Relaxed structures: P4/mmm MnIr(112) on Pmmn Ag3Sn(100)

3 cells of MnIr(112) on 2 of Ag3Sn(100), with [11-1] along [001]; the film is strained by +4.0% and −2.1% in the plane and −1.1% along its normal. The learned potential PET-MAD placed the film on the substrate, for up to three pairs of terminations. DFT then relaxed up to 6 Å on each side of the interface, with the rest of the substrate held and the rest of the film rigid, and the same atoms of each slab alone.

The strained slab of P4/mmm MnIr(112) alone (27 Ir and 27 Mn atoms), relaxed in r2SCAN+rVV10:
54
Lattice="5.1652 0 0 0 12.0431 0 0 0 24" pbc="T T F"
Mn 2.061 1.994 6.78
Mn 2.061 6.008 6.78
Mn 2.061 10.023 6.78
Ir 4.655 1.994 6.966
Ir 4.655 6.008 6.966
Ir 4.655 10.023 6.966
Ir 0.855 4.001 8.03
Ir 0.855 8.015 8.03
Ir 0.855 12.03 8.03
Mn 3.438 4.001 8.096
Mn 3.438 8.015 8.096
Mn 3.438 12.03 8.096
Ir 2.286 1.994 9.399
Mn 4.865 1.994 9.431
Ir 2.286 6.008 9.399
Mn 4.865 6.008 9.431
Ir 2.286 10.023 9.399
Mn 4.865 10.023 9.431
Mn 1.095 4.001 10.67
Ir 3.672 4.001 10.721
Mn 1.095 8.015 10.67
Ir 3.672 8.015 10.721
Mn 1.095 12.03 10.67
Ir 3.672 12.03 10.721
Mn 2.491 1.994 12
Ir 5.074 1.994 12
Mn 2.491 6.008 12
Ir 5.074 6.008 12
Mn 2.491 10.023 12
Ir 5.074 10.023 12
Ir 1.29 4.001 13.302
Mn 3.872 4.001 13.302
Ir 1.29 8.015 13.302
Mn 3.872 8.015 13.302
Ir 1.29 12.03 13.302
Mn 3.872 12.03 13.302
Mn 0.088 1.994 14.603
Ir 2.671 1.994 14.603
Mn 0.088 6.008 14.603
Ir 2.671 6.008 14.603
Mn 0.088 10.023 14.603
Ir 2.671 10.023 14.603
Mn 1.47 4.001 15.905
Ir 4.052 4.001 15.905
Mn 1.47 8.015 15.905
Ir 4.052 8.015 15.905
Mn 1.47 12.03 15.905
Ir 4.052 12.03 15.905
Ir 0.269 1.994 17.207
Mn 2.851 1.994 17.207
Ir 0.269 6.008 17.207
Mn 2.851 6.008 17.207
Ir 0.269 10.023 17.207
Mn 2.851 10.023 17.207
